Relaxed surfaces of ScAlCl2Br4 (C2)

Miller indices refer to the conventional cell with roughly a = 6.5 Å, b = 10.8 Å, c = 6.4 Å, beta = 108.7°. A slab's termination, or an adsorbate's site, needn't be the most stable one. Unless it was free, the lattice is the bulk crystal's, which may come from another functional.

A (001) slab (3 Al, 12 Br, 6 Cl and 3 Sc atoms), relaxed in r2SCAN+rVV10:
24
Lattice="6.3565 0 0 -3.0438 5.5804 0 0 0 30.2108" pbc="T T F"
Br 2.653 0.782 7.417
Br -0.569 2.873 7.427
Cl 2.954 4.765 7.557
Sc 4.818 0.921 8.908
Al -1.508 4.675 8.903
Cl 0.556 0.719 10.259
Br 3.882 2.889 10.377
Br 0.524 4.705 10.379
Br 4.728 1.077 13.632
Br -1.473 4.581 13.637
Cl 1.887 2.971 13.744
Al 3.777 2.878 15.105
Sc 0.705 4.702 15.105
Cl 2.791 4.493 16.467
Br 2.812 1.091 16.574
Br -0.543 2.906 16.578
Br 3.817 2.781 19.833
Br 0.615 4.859 19.831
Cl 0.817 1.159 19.952
Al 2.713 1.077 21.308
Sc -0.363 2.901 21.302
Cl 1.726 2.697 22.654
Br 4.744 1.116 22.784
Br -1.278 4.869 22.794

A (11-2) slab (4 Al, 16 Br, 8 Cl and 4 Sc atoms), relaxed in r2SCAN+rVV10 with the first 14 atoms held:
32
Lattice="6.3565 0 0 -0.7962 11.2234 0 0 0 27.5" pbc="T T F"
Cl 0.627 10.746 11.5
Sc 1.809 8.551 11.683
Br 2.747 6.099 11.822
Br 4.938 1.164 12.451
Al 5.094 10.073 12.687
Cl -0.276 7.975 12.934
Br 1.74 2.893 13.599
Br 3.057 9.24 13.901
Cl 4.736 4.18 14.574
Sc 5.918 1.985 14.757
Br -0.297 10.756 14.896
Br 1.894 5.821 15.525
Al 2.847 3.506 15.762
Cl 3.833 1.409 16.009
Br 0.529 4.727 7.536
Br 5.212 1.449 8.281
Cl 3.603 5.891 8.367
Sc 4.847 3.771 8.912
Br 0.838 7.692 9.372
Al 1.737 5.384 9.638
Cl 2.626 3.27 9.936
Br 3.977 9.471 10.52
Br -0.291 4.602 11.003
Br 5.064 7.632 16.553
Br 0.819 2.656 16.976
Cl 1.768 8.825 17.371
Sc 2.921 6.698 17.812
Br 3.796 4.218 17.974
Al -0.174 8.241 18.58
Cl 0.88 6.367 19.253
Br -0.368 10.318 19.465
Br 4.182 7.378 19.965

A (111) slab (3 Al, 12 Br, 6 Cl and 3 Sc atoms), relaxed in r2SCAN+rVV10 with the first 8 atoms held:
24
Lattice="6.3565 0 0 1.9787 9.6238 0 0 0 25.1358" pbc="T T F"
Cl 7.79 9.289 11.035
Br 6.917 3.145 11.816
Sc 1.54 0.701 11.945
Br 4.767 8.002 11.971
Br 3.719 1.551 13.146
Br 1.413 6.615 13.14
Al 6.804 8.927 13.116
Cl 0.358 0.25 14.1
Cl 2.691 3.993 7.556
Br 4.082 7.348 7.862
Br 5.938 2.838 8.265
Sc 4.617 5.112 8.673
Br 2.481 1.275 9.551
Al 1.577 3.592 9.556
Br 6.957 5.882 9.576
Cl 3.468 4.498 10.715
Cl 4.696 4.913 14.541
Br 1.608 3.71 15.386
Br 5.855 8.478 15.393
Sc 6.769 6.003 15.506
Al 3.714 4.612 16.535
Br 2.517 6.664 16.998
Cl 5.559 5.63 17.604
Br 3.973 2.666 17.669
